Relaxed structures from a DFT study of the reaction O-H* + SiHCl3 → O-SiCl3* + H2 (first ligand exchange) on α-cristobalite SiO2(101) with 4.9 single silanols per nm²

They can include metastable forms, forms that only their symmetry keeps from distorting, and reference structures, such as a clean host or a free molecule. Many lattices were held, and may come from another functional. Learned potentials proposed many of the starting structures, and made any amorphous part.

A slab (3 Cl, 17 H, 64 O and 33 Si atoms), relaxed in r2SCAN+rVV10 with the first 40 atoms held:
117
Lattice="12.8567 0 0 -2.0524 12.6918 0 0 0 27.5" pbc="T T F"
H 7.08 2.814 6
H 3.353 5.987 6
H -0.375 9.16 6
H 8.755 12.333 6
H 1.73 0.184 6.474
H 10.859 3.357 6.474
H 7.132 6.53 6.474
H 3.405 9.703 6.474
O 5.86 1.102 7.332
O 2.133 4.275 7.332
O 11.262 7.448 7.332
O 7.535 10.621 7.332
Si 6.589 2.542 7.355
Si 2.862 5.715 7.355
Si -0.866 8.888 7.355
Si 8.264 12.061 7.355
Si 2.254 0.295 7.843
O 9.267 0.518 7.773
Si 11.383 3.467 7.843
O 5.539 3.691 7.773
Si 7.656 6.64 7.843
O 1.812 6.864 7.773
Si 3.929 9.813 7.843
O 10.941 10.037 7.773
O 0 2.816 7.898
O 9.129 5.989 7.898
O 5.402 9.162 7.898
O 1.675 12.335 7.898
Si 5.232 0.017 8.345
O 2.383 1.84 8.29
Si 1.505 3.19 8.345
O 11.512 5.013 8.29
Si 10.634 6.363 8.345
O 7.785 8.186 8.29
Si 6.907 9.536 8.345
O 4.058 11.358 8.29
O 7.806 2.577 8.414
O 4.078 5.75 8.414
O 0.351 8.923 8.414
O 9.481 12.096 8.414
Si 10.775 11.237 8.85
Si 9.108 1.72 8.854
O 10.409 2.677 8.865
Si 5.379 4.894 8.854
O 6.682 5.848 8.865
Si 1.65 8.065 8.853
O 2.953 9.021 8.867
O -0.773 12.187 8.868
O 5.231 0.619 9.847
O 1.532 3.832 9.822
O 10.672 7.012 9.819
O 6.943 10.182 9.819
O 10.526 10.657 10.336
O 8.932 1.155 10.357
O 5.197 4.334 10.36
O 1.452 7.491 10.352
O 0.13 2.12 11.235
O 9.223 5.325 11.209
O 5.46 8.525 11.209
Si 4.609 0.407 11.323
Si 0.873 3.559 11.264
Si 9.998 6.747 11.254
Si 6.264 9.932 11.255
O 1.73 11.703 11.351
O -0.174 4.744 11.603
O 8.965 7.94 11.589
O 5.259 11.147 11.589
O 3.625 1.643 11.665
Si 9.42 1.364 11.89
Si 5.685 4.56 11.89
Si 1.923 7.681 11.891
Si 11.036 10.824 11.861
O -0.356 10.163 12.01
O 10.894 0.753 12.128
O 7.153 3.942 12.138
O 3.406 7.088 12.118
O 9.533 2.93 12.274
O 5.802 6.129 12.264
O 2.016 9.239 12.31
O -1.664 12.38 12.269
O 5.791 0.404 12.425
Si 12.448 1.09 12.376
O 2.032 3.609 12.388
Si 8.703 4.309 12.368
O 11.156 6.76 12.385
Si 4.946 7.495 12.357
O 7.419 9.924 12.387
Si 1.153 10.604 12.386
Si -0.393 5.877 12.742
Si 8.731 9.05 12.747
O 8.372 0.586 12.838
Si 3.37 2.791 12.782
O 0.889 6.862 12.832
O 10.005 10.046 12.839
Si 5.075 12.248 12.769
O 4.638 3.794 12.855
O -0.169 1.775 13.836
O 8.932 5.027 13.817
O 5.141 8.214 13.811
O 1.267 11.285 13.86
H 0.734 1.723 14.183
O 3.009 2.157 14.234
H 9.836 4.978 14.163
O -0.755 5.168 14.164
H 6.043 8.199 14.165
O 8.387 8.309 14.155
H 4.872 10.53 14.178
O 4.934 11.495 14.199
H -0.378 4.296 14.335
H 8.678 7.393 14.252
H 1.011 10.754 14.618
H 3.717 1.714 14.717
Cl 6.023 1.589 15.624
H 3.087 11.573 16.158
Si 3.8 12.649 16.844
Cl 5.627 12.057 17.474
Cl 4.748 0.521 18.458

A slab (3 Cl, 17 H, 64 O and 33 Si atoms), relaxed in r2SCAN+rVV10 with the first 40 atoms held:
117
Lattice="12.8567 0 0 -2.0524 12.6918 0 0 0 27.5" pbc="T T F"
H 7.08 2.814 6
H 3.353 5.987 6
H -0.375 9.16 6
H 8.755 12.333 6
H 1.73 0.184 6.474
H 10.859 3.357 6.474
H 7.132 6.53 6.474
H 3.405 9.703 6.474
O 5.86 1.102 7.332
O 2.133 4.275 7.332
O 11.262 7.448 7.332
O 7.535 10.621 7.332
Si 6.589 2.542 7.355
Si 2.862 5.715 7.355
Si -0.866 8.888 7.355
Si 8.264 12.061 7.355
Si 2.254 0.295 7.843
O 9.267 0.518 7.773
Si 11.383 3.467 7.843
O 5.539 3.691 7.773
Si 7.656 6.64 7.843
O 1.812 6.864 7.773
Si 3.929 9.813 7.843
O 10.941 10.037 7.773
O 0 2.816 7.898
O 9.129 5.989 7.898
O 5.402 9.162 7.898
O 1.675 12.335 7.898
Si 5.232 0.017 8.345
O 2.383 1.84 8.29
Si 1.505 3.19 8.345
O 11.512 5.013 8.29
Si 10.634 6.363 8.345
O 7.785 8.186 8.29
Si 6.907 9.536 8.345
O 4.058 11.358 8.29
O 7.806 2.577 8.414
O 4.078 5.75 8.414
O 0.351 8.923 8.414
O 9.481 12.096 8.414
Si 9.109 1.722 8.849
O 10.41 2.678 8.865
Si 5.378 4.891 8.854
O 6.68 5.848 8.865
Si 1.649 8.065 8.854
O 2.953 9.02 8.867
Si 10.777 11.237 8.851
O -0.773 12.189 8.867
O 5.249 0.636 9.837
O 1.537 3.838 9.82
O 10.672 7.015 9.818
O 6.913 10.161 9.835
O 5.193 4.302 10.348
O 10.542 10.663 10.34
O 8.94 1.155 10.353
O 1.438 7.498 10.353
O 0.133 2.135 11.231
O 9.193 5.353 11.202
Si 4.598 0.405 11.293
Si 0.878 3.574 11.262
Si 9.992 6.762 11.252
O 5.466 8.533 11.31
Si 6.275 9.933 11.298
O 1.753 11.685 11.297
O 3.591 1.62 11.631
O -0.169 4.756 11.599
O 8.977 7.969 11.588
O 5.283 11.166 11.639
Si 9.444 1.393 11.874
Si 5.681 4.524 11.879
Si 1.925 7.672 11.889
Si 11.064 10.841 11.862
O -0.325 10.19 12.01
O 10.905 0.765 12.131
O 7.156 3.911 12.12
O 3.397 7.049 12.085
O 9.562 2.96 12.243
O 5.796 6.092 12.237
O 2.038 9.23 12.314
O -1.643 12.4 12.26
O 5.775 0.433 12.408
Si 12.462 1.103 12.374
O 2.04 3.62 12.386
Si 8.696 4.319 12.353
O 11.146 6.757 12.386
Si 4.929 7.448 12.397
O 7.452 9.952 12.406
Si 1.193 10.605 12.369
Si -0.397 5.884 12.743
Si 5.079 12.319 12.746
O 8.381 0.64 12.833
Si 3.357 2.761 12.762
O 4.64 3.742 12.842
O 0.88 6.872 12.835
Si 8.763 9.072 12.759
O 10.038 10.066 12.844
O -0.156 1.787 13.834
O 8.915 5.024 13.809
O 1.341 11.322 13.823
O 5.04 8.042 13.898
H 0.754 1.748 14.167
O 2.981 2.078 14.19
H 9.818 4.978 14.156
O -0.758 5.164 14.16
H 8.699 7.396 14.241
O 8.457 8.328 14.171
O 4.912 11.61 14.197
H -0.38 4.292 14.324
H 5.918 8.161 14.28
H 3.519 1.337 14.495
H 1.541 10.769 14.586
Si 4.495 11.737 15.73
Cl 5.519 0.774 16.044
Cl 3.313 10.166 16.244
H 6.857 8.216 16.442
H 6.187 7.945 16.623
Cl 6.134 11.729 16.905

A slab (3 Cl, 17 H, 64 O and 33 Si atoms), relaxed in r2SCAN+rVV10 with the first 40 atoms held:
117
Lattice="12.8567 0 0 -2.0524 12.6918 0 0 0 27.5" pbc="T T F"
H 7.08 2.814 6
H 3.353 5.987 6
H -0.375 9.16 6
H 8.755 12.333 6
H 1.73 0.184 6.474
H 10.859 3.357 6.474
H 7.132 6.53 6.474
H 3.405 9.703 6.474
O 5.86 1.102 7.332
O 2.133 4.275 7.332
O 11.262 7.448 7.332
O 7.535 10.621 7.332
Si 6.589 2.542 7.355
Si 2.862 5.715 7.355
Si -0.866 8.888 7.355
Si 8.264 12.061 7.355
Si 2.254 0.295 7.843
O 9.267 0.518 7.773
Si 11.383 3.467 7.843
O 5.539 3.691 7.773
Si 7.656 6.64 7.843
O 1.812 6.864 7.773
Si 3.929 9.813 7.843
O 10.941 10.037 7.773
O 0 2.816 7.898
O 9.129 5.989 7.898
O 5.402 9.162 7.898
O 1.675 12.335 7.898
Si 5.232 0.017 8.345
O 2.383 1.84 8.29
Si 1.505 3.19 8.345
O 11.512 5.013 8.29
Si 10.634 6.363 8.345
O 7.785 8.186 8.29
Si 6.907 9.536 8.345
O 4.058 11.358 8.29
O 7.806 2.577 8.414
O 4.078 5.75 8.414
O 0.351 8.923 8.414
O 9.481 12.096 8.414
Si 1.652 8.066 8.847
Si 9.105 1.719 8.853
O 10.408 2.675 8.866
Si 5.378 4.892 8.853
O 6.68 5.849 8.866
O 2.953 9.022 8.866
Si 10.781 11.237 8.853
O -0.775 12.195 8.865
O 5.249 0.668 9.821
O 1.506 3.829 9.829
O 10.652 7.006 9.824
O 6.924 10.181 9.824
O 8.913 1.139 10.35
O 5.188 4.312 10.349
O 1.463 7.473 10.337
O 10.6 10.644 10.345
O 9.178 5.364 11.246
O 1.704 11.736 11.241
Si 4.564 0.447 11.26
O 0.041 2.215 11.291
Si 0.84 3.622 11.283
Si 9.97 6.776 11.264
O 5.463 8.54 11.257
Si 6.252 9.955 11.269
O 3.562 1.668 11.592
O -0.147 4.857 11.616
O 8.961 7.995 11.588
O 5.239 11.169 11.599
Si 9.389 1.36 11.884
Si 5.667 4.534 11.882
Si 1.946 7.729 11.859
Si 11.068 10.879 11.88
O 10.853 0.737 12.139
O 7.134 3.919 12.135
O 3.407 7.106 12.134
O 9.516 2.93 12.239
O 5.79 6.105 12.236
O 2.08 9.305 12.18
O -0.32 10.267 12.155
O -1.667 12.453 12.21
O 5.723 0.455 12.391
Si 12.397 1.126 12.395
O 2.013 3.649 12.399
Si 8.68 4.304 12.376
O 11.123 6.798 12.4
Si 4.956 7.477 12.376
O 7.411 9.977 12.399
Si 1.227 10.664 12.366
Si 3.332 2.783 12.748
Si 8.736 9.113 12.743
Si 4.999 12.294 12.743
O 8.324 0.595 12.836
O 4.612 3.768 12.84
Si -0.384 5.985 12.759
O 0.879 6.997 12.832
O 10.008 10.109 12.832
O 8.908 4.968 13.846
O 1.485 11.293 13.846
O -0.251 1.726 13.887
O 5.175 8.124 13.858
H 2.408 11.294 14.143
H 0.66 1.759 14.21
O 2.978 2.073 14.17
H 9.796 4.87 14.218
O -0.709 5.325 14.207
H 6.08 8.083 14.202
O 8.386 8.392 14.161
O 4.628 11.586 14.165
H 3.433 1.255 14.399
H 8.832 7.563 14.367
H 5.119 10.801 14.428
H -0.018 4.834 14.663
H 2.565 8.461 14.664
Cl 2.947 5.655 15.303
Si 2.546 7.581 15.83
Cl 0.705 7.649 16.684
Cl 3.936 8.21 17.171

A slab (3 Cl, 17 H, 64 O and 33 Si atoms), relaxed in r2SCAN+rVV10 with the first 40 atoms held:
117
Lattice="12.8567 0 0 -2.0524 12.6918 0 0 0 27.5" pbc="T T F"
H 7.08 2.814 6
H 3.353 5.987 6
H -0.375 9.16 6
H 8.755 12.333 6
H 1.73 0.184 6.474
H 10.859 3.357 6.474
H 7.132 6.53 6.474
H 3.405 9.703 6.474
O 5.86 1.102 7.332
O 2.133 4.275 7.332
O 11.262 7.448 7.332
O 7.535 10.621 7.332
Si 6.589 2.542 7.355
Si 2.862 5.715 7.355
Si -0.866 8.888 7.355
Si 8.264 12.061 7.355
Si 2.254 0.295 7.843
O 9.267 0.518 7.773
Si 11.383 3.467 7.843
O 5.539 3.691 7.773
Si 7.656 6.64 7.843
O 1.812 6.864 7.773
Si 3.929 9.813 7.843
O 10.941 10.037 7.773
O 0 2.816 7.898
O 9.129 5.989 7.898
O 5.402 9.162 7.898
O 1.675 12.335 7.898
Si 5.232 0.017 8.345
O 2.383 1.84 8.29
Si 1.505 3.19 8.345
O 11.512 5.013 8.29
Si 10.634 6.363 8.345
O 7.785 8.186 8.29
Si 6.907 9.536 8.345
O 4.058 11.358 8.29
O 7.806 2.577 8.414
O 4.078 5.75 8.414
O 0.351 8.923 8.414
O 9.481 12.096 8.414
Si 9.107 1.72 8.853
O 10.408 2.676 8.866
Si 5.379 4.894 8.853
O 6.681 5.849 8.865
Si 1.651 8.064 8.853
O 2.953 9.021 8.866
Si 10.779 11.237 8.853
O -0.774 12.192 8.867
O 5.23 0.647 9.834
O 1.527 3.833 9.822
O 10.658 7.004 9.824
O 6.93 10.183 9.821
O 1.459 7.477 10.346
O 10.565 10.659 10.346
O 8.921 1.147 10.353
O 5.196 4.325 10.355
O 0.083 2.155 11.235
O 9.201 5.334 11.234
O 5.455 8.519 11.216
Si 4.575 0.418 11.291
Si 0.852 3.582 11.26
Si 9.982 6.755 11.261
Si 6.248 9.932 11.256
O 1.728 11.699 11.29
O 3.58 1.641 11.645
O -0.178 4.783 11.587
O 8.957 7.959 11.59
O 5.229 11.136 11.595
Si 9.398 1.353 11.889
Si 5.667 4.55 11.889
Si 1.929 7.69 11.883
Si 11.049 10.855 11.88
O 10.872 0.751 12.139
O 3.404 7.085 12.135
O -0.341 10.222 12.093
O 7.133 3.931 12.154
O 2.046 9.257 12.249
O 9.503 2.918 12.276
O 5.794 6.117 12.26
O -1.673 12.419 12.261
O 5.752 0.432 12.403
Si 12.423 1.116 12.377
O 2.007 3.619 12.39
Si 8.684 4.304 12.382
O 11.139 6.776 12.393
Si 4.946 7.487 12.366
O 7.403 9.943 12.389
Si 1.192 10.622 12.388
Si -0.398 5.905 12.739
Si 8.725 9.078 12.742
Si 5.021 12.258 12.746
O 8.351 0.555 12.828
Si 3.339 2.785 12.772
O 4.609 3.784 12.841
O 0.878 6.896 12.827
O 9.994 10.076 12.832
O -0.196 1.802 13.837
O 8.917 4.999 13.84
O 5.171 8.196 13.819
O 1.331 11.245 13.879
H 0.707 1.744 14.183
O 2.967 2.141 14.216
H 9.825 4.954 14.177
O -0.749 5.177 14.155
H 6.076 8.147 14.162
O 8.372 8.348 14.155
O 4.72 11.536 14.178
H -0.361 4.309 14.316
H 8.732 7.465 14.301
H 4.985 10.611 14.265
H 2.218 11.318 14.252
H 3.579 1.54 14.656
Cl 6.617 2.288 15.192
Cl 4.527 0.132 16.561
Si 6.374 0.998 16.737
H 5.356 12.657 16.734
Cl 6.435 2.022 18.486

A slab (3 Cl, 17 H, 64 O and 33 Si atoms), relaxed in r2SCAN+rVV10 with the first 40 atoms held:
117
Lattice="12.8567 0 0 -2.0524 12.6918 0 0 0 27.5" pbc="T T F"
H 7.08 2.814 6
H 3.353 5.987 6
H -0.375 9.16 6
H 8.755 12.333 6
H 1.73 0.184 6.474
H 10.859 3.357 6.474
H 7.132 6.53 6.474
H 3.405 9.703 6.474
O 5.86 1.102 7.332
O 2.133 4.275 7.332
O 11.262 7.448 7.332
O 7.535 10.621 7.332
Si 6.589 2.542 7.355
Si 2.862 5.715 7.355
Si -0.866 8.888 7.355
Si 8.264 12.061 7.355
Si 2.254 0.295 7.843
O 9.267 0.518 7.773
Si 11.383 3.467 7.843
O 5.539 3.691 7.773
Si 7.656 6.64 7.843
O 1.812 6.864 7.773
Si 3.929 9.813 7.843
O 10.941 10.037 7.773
O 0 2.816 7.898
O 9.129 5.989 7.898
O 5.402 9.162 7.898
O 1.675 12.335 7.898
Si 5.232 0.017 8.345
O 2.383 1.84 8.29
Si 1.505 3.19 8.345
O 11.512 5.013 8.29
Si 10.634 6.363 8.345
O 7.785 8.186 8.29
Si 6.907 9.536 8.345
O 4.058 11.358 8.29
O 7.806 2.577 8.414
O 4.078 5.75 8.414
O 0.351 8.923 8.414
O 9.481 12.096 8.414
Si 9.106 1.719 8.853
O 10.408 2.675 8.866
Si 5.378 4.892 8.855
O 6.681 5.848 8.866
Si 1.65 8.065 8.854
O 2.954 9.02 8.866
Si 10.78 11.239 8.853
O -0.773 12.194 8.866
O 5.253 0.654 9.826
O 1.523 3.826 9.826
O 10.642 7.002 9.827
O 6.93 10.178 9.822
O 8.91 1.144 10.351
O 5.184 4.323 10.356
O 1.452 7.497 10.355
O 10.586 10.667 10.351
O 0.049 2.169 11.239
O 9.184 5.339 11.246
O 5.46 8.51 11.224
O 1.731 11.684 11.234
Si 4.572 0.409 11.264
Si 0.842 3.584 11.264
Si 9.969 6.757 11.269
Si 6.244 9.929 11.255
O 3.556 1.621 11.592
O -0.172 4.797 11.589
O 8.949 7.962 11.613
O 5.222 11.136 11.58
Si 9.371 1.353 11.891
Si 5.647 4.53 11.897
Si 1.918 7.704 11.894
Si 11.053 10.877 11.889
O 10.843 0.745 12.144
O 3.392 7.097 12.139
O -0.332 10.27 12.142
O 7.118 3.923 12.15
O 9.49 2.918 12.269
O 5.762 6.096 12.278
O 2.038 9.269 12.279
O -1.691 12.443 12.272
O 5.723 0.419 12.401
Si 12.388 1.131 12.381
O 1.998 3.6 12.397
Si 8.666 4.301 12.388
O 11.132 6.78 12.395
Si 4.937 7.48 12.371
O 7.397 9.953 12.389
Si 1.212 10.653 12.381
Si 3.323 2.737 12.747
Si -0.404 5.913 12.745
Si 8.723 9.098 12.749
Si 4.999 12.248 12.741
O 8.309 0.567 12.826
O 4.589 3.74 12.835
O 0.867 6.912 12.836
O 10.001 10.082 12.827
O -0.245 1.822 13.842
O 8.896 4.982 13.85
O 5.163 8.193 13.824
O 1.436 11.352 13.838
H 0.655 1.763 14.196
O 2.977 2.007 14.161
H 9.8 4.933 14.193
O -0.751 5.183 14.159
H 6.064 8.135 14.174
O 8.364 8.403 14.181
H 4.954 10.571 14.222
H 2.336 11.302 14.191
O 4.681 11.496 14.153
H 3.341 1.126 14.31
H -0.377 4.308 14.315
H 8.795 7.57 14.402
Cl 8.326 11.874 15.217
H 6.389 9.828 15.828
Si 7.301 10.731 16.538
Cl 8.596 9.629 17.643
Cl 6.213 11.929 17.76

A slab (3 Cl, 17 H, 64 O and 33 Si atoms), relaxed in r2SCAN+rVV10 with the first 40 atoms held:
117
Lattice="12.8567 0 0 -2.0524 12.6918 0 0 0 27.5" pbc="T T F"
H 7.08 2.814 6
H 3.353 5.987 6
H -0.375 9.16 6
H 8.755 12.333 6
H 1.73 0.184 6.474
H 10.859 3.357 6.474
H 7.132 6.53 6.474
H 3.405 9.703 6.474
O 5.86 1.102 7.332
O 2.133 4.275 7.332
O 11.262 7.448 7.332
O 7.535 10.621 7.332
Si 6.589 2.542 7.355
Si 2.862 5.715 7.355
Si -0.866 8.888 7.355
Si 8.264 12.061 7.355
Si 2.254 0.294 7.843
O 9.266 0.518 7.774
Si 11.383 3.467 7.843
O 5.539 3.691 7.774
Si 7.656 6.64 7.843
O 1.812 6.864 7.774
Si 3.929 9.813 7.843
O 10.942 10.037 7.774
O 0 2.816 7.898
O 9.129 5.989 7.898
O 5.402 9.162 7.898
O 1.675 12.335 7.898
Si 5.232 0.017 8.345
O 2.383 1.84 8.29
Si 1.505 3.19 8.345
O 11.512 5.013 8.29
Si 10.634 6.363 8.345
O 7.785 8.186 8.29
Si 6.907 9.536 8.345
O 4.058 11.358 8.29
O 7.806 2.577 8.414
O 4.078 5.75 8.414
O 0.351 8.923 8.414
O 9.48 12.096 8.414
Si 9.105 1.72 8.849
O 10.409 2.673 8.867
Si 5.379 4.891 8.854
O 6.68 5.849 8.866
Si 1.652 8.065 8.853
O 2.954 9.022 8.866
Si 10.781 11.237 8.853
O -0.775 12.196 8.867
O 5.25 0.668 9.819
O 1.527 3.839 9.823
O 10.654 7.01 9.822
O 6.905 10.175 9.83
O 8.903 1.142 10.344
O 5.196 4.3 10.347
O 1.461 7.485 10.35
O 10.598 10.651 10.348
O 9.182 5.366 11.245
O 1.743 11.704 11.246
Si 4.577 0.432 11.26
O 0.082 2.193 11.256
Si 0.863 3.612 11.271
Si 9.976 6.777 11.262
O 5.468 8.541 11.296
Si 6.25 9.957 11.288
O 3.558 1.641 11.59
O -0.155 4.82 11.604
O 8.967 7.995 11.59
O 5.244 11.174 11.635
Si 9.402 1.373 11.867
Si 5.671 4.524 11.881
Si 1.945 7.704 11.882
Si 11.082 10.871 11.88
O 10.873 0.751 12.091
O 7.142 3.913 12.144
O 3.408 7.076 12.131
O -0.305 10.265 12.141
O 9.533 2.939 12.227
O 5.792 6.094 12.227
O 2.074 9.272 12.239
O -1.66 12.442 12.231
O 5.743 0.468 12.381
Si 12.417 1.125 12.36
O 2.022 3.634 12.4
Si 8.687 4.307 12.377
O 11.137 6.801 12.39
Si 4.951 7.462 12.401
O 7.434 9.993 12.396
Si 1.243 10.648 12.378
Si 3.34 2.759 12.747
Si -0.393 5.948 12.747
Si 8.745 9.112 12.744
O 8.364 0.597 12.838
O 4.617 3.747 12.834
O 0.88 6.939 12.836
O 10.025 10.101 12.837
Si 5.016 12.318 12.764
O 8.927 4.966 13.847
O 1.477 11.314 13.846
O -0.25 1.747 13.856
O 5.143 8.068 13.892
H 0.652 1.712 14.207
O 2.982 2.038 14.163
H 9.839 4.929 14.172
O -0.764 5.247 14.171
H 6.051 8.14 14.215
O 8.398 8.402 14.167
H 2.376 11.247 14.199
O 4.647 11.687 14.212
H 8.714 12.122 14.243
H 3.417 1.201 14.364
H -0.274 4.464 14.441
H 8.804 7.548 14.357
H 5.331 11.267 14.747
Si 8.474 12.451 15.645
Cl 9.734 1.614 15.842
Cl 7.133 11.08 16.377
Cl 10.184 12.301 16.722

A slab (16 H, 64 O and 32 Si atoms), relaxed in r2SCAN+rVV10 with the first 40 atoms held:
112
Lattice="12.8567 0 0 -2.0524 12.6918 0 0 0 27.5" pbc="T T F"
H 7.08 2.814 6
H 3.353 5.987 6
H -0.375 9.16 6
H 8.755 12.333 6
H 1.73 0.184 6.474
H 10.859 3.357 6.474
H 7.132 6.53 6.474
H 3.405 9.703 6.474
O 5.86 1.102 7.332
O 2.133 4.275 7.332
O 11.262 7.448 7.332
O 7.535 10.621 7.332
Si 6.589 2.542 7.355
Si 2.862 5.715 7.355
Si -0.866 8.888 7.355
Si 8.264 12.061 7.355
Si 2.254 0.294 7.843
O 9.266 0.518 7.774
Si 11.383 3.467 7.843
O 5.539 3.691 7.774
Si 7.656 6.64 7.843
O 1.812 6.864 7.774
Si 3.929 9.813 7.843
O 10.942 10.037 7.774
O 0 2.816 7.898
O 9.129 5.989 7.898
O 5.402 9.162 7.898
O 1.675 12.335 7.898
Si 5.232 0.017 8.345
O 2.383 1.84 8.29
Si 1.505 3.19 8.345
O 11.512 5.013 8.29
Si 10.634 6.363 8.345
O 7.785 8.186 8.29
Si 6.907 9.536 8.345
O 4.058 11.358 8.29
O 7.806 2.577 8.414
O 4.078 5.75 8.414
O 0.351 8.923 8.414
O 9.48 12.096 8.414
Si 9.106 1.719 8.854
O 10.408 2.675 8.866
Si 5.378 4.892 8.854
O 6.68 5.849 8.866
Si 1.652 8.066 8.854
O 2.954 9.022 8.867
Si 10.78 11.238 8.854
O -0.774 12.194 8.866
O 5.249 0.66 9.823
O 1.521 3.833 9.824
O 10.652 7.006 9.823
O 6.921 10.179 9.824
O 8.915 1.146 10.354
O 5.185 4.317 10.352
O 1.46 7.493 10.353
O 10.587 10.665 10.353
O 0.034 2.195 11.244
O 9.16 5.369 11.239
O 5.434 8.542 11.244
O 1.706 11.716 11.24
Si 4.559 0.433 11.259
Si 0.833 3.606 11.261
Si 9.961 6.778 11.258
Si 6.234 9.952 11.262
O 3.552 1.655 11.577
O -0.173 4.829 11.58
O 8.955 8.001 11.576
O 5.229 11.175 11.585
Si 9.369 1.376 11.894
Si 5.64 4.546 11.892
Si 1.913 7.721 11.893
Si 11.042 10.892 11.893
O 10.837 0.77 12.171
O 7.109 3.941 12.165
O 5.755 6.115 12.248
O 3.381 7.115 12.169
O 2.029 9.291 12.25
O -0.345 10.286 12.164
O 9.485 2.946 12.251
O -1.698 12.462 12.251
O 5.712 0.45 12.396
Si 12.386 1.151 12.386
O 1.987 3.624 12.396
Si 8.658 4.325 12.383
O 11.113 6.795 12.395
Si 4.931 7.496 12.385
O 7.39 9.968 12.396
Si 1.203 10.671 12.382
Si 3.314 2.763 12.738
Si -0.414 5.938 12.74
Si 8.717 9.107 12.739
Si 4.989 12.286 12.742
O 8.304 0.6 12.835
O 4.578 3.767 12.835
O 0.848 6.945 12.834
O 9.981 10.112 12.836
O -0.221 1.828 13.848
O 8.905 5.007 13.843
O 5.18 8.168 13.849
O 1.449 11.35 13.844
O 2.963 2.026 14.149
O 8.368 8.369 14.148
H 0.692 1.79 14.17
H 9.816 4.961 14.17
O -0.767 5.205 14.151
H 6.092 8.13 14.171
H 2.359 11.302 14.173
O 4.636 11.559 14.156
H 3.362 1.165 14.319
H -0.363 4.347 14.328
H 8.761 7.504 14.314
H 5.055 10.713 14.35

A slab (3 Cl, 15 H, 64 O and 33 Si atoms), relaxed in r2SCAN+rVV10 with the first 40 atoms held:
115
Lattice="12.8567 0 0 -2.0524 12.6918 0 0 0 27.5" pbc="T T F"
H 7.08 2.814 6
H 3.353 5.987 6
H -0.375 9.16 6
H 8.755 12.333 6
H 1.73 0.184 6.474
H 10.859 3.357 6.474
H 7.132 6.53 6.474
H 3.405 9.703 6.474
O 5.86 1.102 7.332
O 2.133 4.275 7.332
O 11.262 7.448 7.332
O 7.535 10.621 7.332
Si 6.589 2.542 7.355
Si 2.862 5.715 7.355
Si -0.866 8.888 7.355
Si 8.264 12.061 7.355
Si 2.254 0.295 7.843
O 9.267 0.518 7.773
Si 11.383 3.467 7.843
O 5.539 3.691 7.773
Si 7.656 6.64 7.843
O 1.812 6.864 7.773
Si 3.929 9.813 7.843
O 10.941 10.037 7.773
O 0 2.816 7.898
O 9.129 5.989 7.898
O 5.402 9.162 7.898
O 1.675 12.335 7.898
Si 5.232 0.017 8.345
O 2.383 1.84 8.29
Si 1.505 3.19 8.345
O 11.512 5.013 8.29
Si 10.634 6.363 8.345
O 7.785 8.186 8.29
Si 6.907 9.536 8.345
O 4.058 11.358 8.29
O 7.806 2.577 8.414
O 4.078 5.75 8.414
O 0.351 8.923 8.414
O 9.481 12.096 8.414
Si 10.775 11.238 8.85
Si 9.107 1.719 8.854
O 10.409 2.676 8.864
Si 5.379 4.893 8.853
O 6.681 5.848 8.865
Si 1.651 8.065 8.852
O 2.952 9.023 8.867
O -0.772 12.187 8.868
O 5.243 0.636 9.84
O 1.528 3.832 9.823
O 10.67 7.012 9.819
O 6.93 10.181 9.821
O 1.459 7.479 10.348
O 10.533 10.662 10.339
O 8.929 1.147 10.353
O 5.193 4.323 10.355
O 0.117 2.132 11.244
O 9.22 5.329 11.212
O 5.464 8.518 11.223
Si 4.609 0.411 11.307
Si 0.869 3.568 11.267
Si 9.995 6.75 11.255
Si 6.258 9.932 11.262
O 1.732 11.701 11.291
O -0.168 4.76 11.606
O 8.965 7.946 11.59
O 5.246 11.139 11.606
O 3.608 1.629 11.658
Si 9.412 1.359 11.887
Si 5.684 4.545 11.885
Si 1.933 7.676 11.885
Si 11.034 10.837 11.866
O -0.351 10.184 12.016
O 10.885 0.745 12.129
O 7.154 3.93 12.126
O 3.411 7.084 12.13
O 9.534 2.925 12.263
O 5.802 6.112 12.258
O 2.034 9.247 12.264
Si 1.17 10.601 12.326
O -1.663 12.393 12.272
O 5.77 0.399 12.429
Si 12.437 1.097 12.381
O 2.035 3.616 12.385
Si 8.703 4.303 12.364
O 11.154 6.769 12.385
Si 4.955 7.482 12.368
O 7.422 9.934 12.386
Si -0.392 5.893 12.745
Si 8.731 9.059 12.746
O 8.355 0.588 12.832
Si 3.363 2.78 12.775
O 4.637 3.773 12.847
O 0.888 6.882 12.831
O 10.008 10.051 12.839
Si 5.06 12.246 12.782
O -0.187 1.781 13.842
O 8.929 5.012 13.817
O 5.162 8.181 13.826
O 1.313 11.257 13.811
H 0.717 1.738 14.188
O 2.979 2.142 14.219
H 9.831 4.955 14.168
O -0.754 5.186 14.167
H 6.067 8.175 14.171
O 8.38 8.324 14.156
O 4.887 11.533 14.223
H 8.716 7.428 14.284
H 4.856 10.569 14.254
H -0.355 4.328 14.355
H 3.595 1.561 14.681
Si 1.35 10.936 15.381
Cl 2.49 9.314 15.761
Cl -0.533 10.628 16.051
Cl 2.14 12.552 16.33
